Crystal record: Rh6Pt (C2/m)

The starting structure is a guess, made by putting other elements into another crystal's structure, and relaxing or resizing it with learned potentials.

r2SCAN: meta-GGA DFT (our DFT code), gave the structure
HSE06: hybrid DFT (our DFT code), relaxed for itself
PBEsol: plane-wave DFT (our DFT code), relaxed for itself

Computing times, on virtual CPUs of a shared AMD EPYC server
Method | k-points | One run
r2SCAN (our DFT code) | 11×11×6 | 1.9 min on 1 CPU
r2SCAN (VASP) | 11×11×6 | not given
PBEsol (our DFT code) | 11×11×6 | 69 s on 1 CPU
OFR2 (VASP) | 11×11×6 | not given
r2SCAN+rVV10 (our DFT code) | 11×11×6 | 67 s on 1 CPU
HSE06 (our DFT code) | 9×9×5 | 54 s on 6 CPUs
One run is the wall time to compute the 7-atom cell from scratch, at fixed geometry with those k-points, plus any analysis of its bands, orbitals and charges, which differs between methods.

HSE06 tends to make a metal's bands too wide and its moments too large, so a GGA is often nearer to measurement. The density of states is a broadened average over interpolated bands, and can be 20% or more from the value at the Fermi level itself. The k-mesh alone can make changes of about 3% in the density of states, so its trend here is hardly resolved.

The crystal is monoclinic (C2/m). Its primitive cell in JSON:
{"lattice_angstrom": [[-1.9093, -0.6051, 4.227], [1.9093, -0.6051, 4.227], [0.0, 6.045, 0.0004]], "species": ["Rh", "Rh", "Rh", "Rh", "Rh", "Rh", "Pt"], "fractional": [[0.1429, 0.1429, 0.4316], [0.8571, 0.8571, 0.5684], [0.2851, 0.2851, 0.8532], [0.7149, 0.7149, 0.1468], [0.427, 0.427, 0.288], [0.573, 0.573, 0.712], [0.0, 0.0, 0.0]]}

Property | r2SCAN | HSE06 | PBEsol
Formation energy (eV/atom) | −0.015 | −0.013 | −0.012
Volume per atom (Å³) | 13.94 | 13.72 | 13.71
Bulk modulus (GPa) | n/a | n/a | 296
Density of states at E_F (states/eV per atom) | 1.35 | 0.89 | 1.37
Shear modulus (GPa) | n/a | n/a | 164
Debye temperature from elasticity (K) | n/a | n/a | 473

It has no band gap in r2SCAN, and the states at the Fermi level are mainly Rh d. It has none in HSE06 either.

At 0 K, PBEsol finds no imaginary vibration at the zone centre.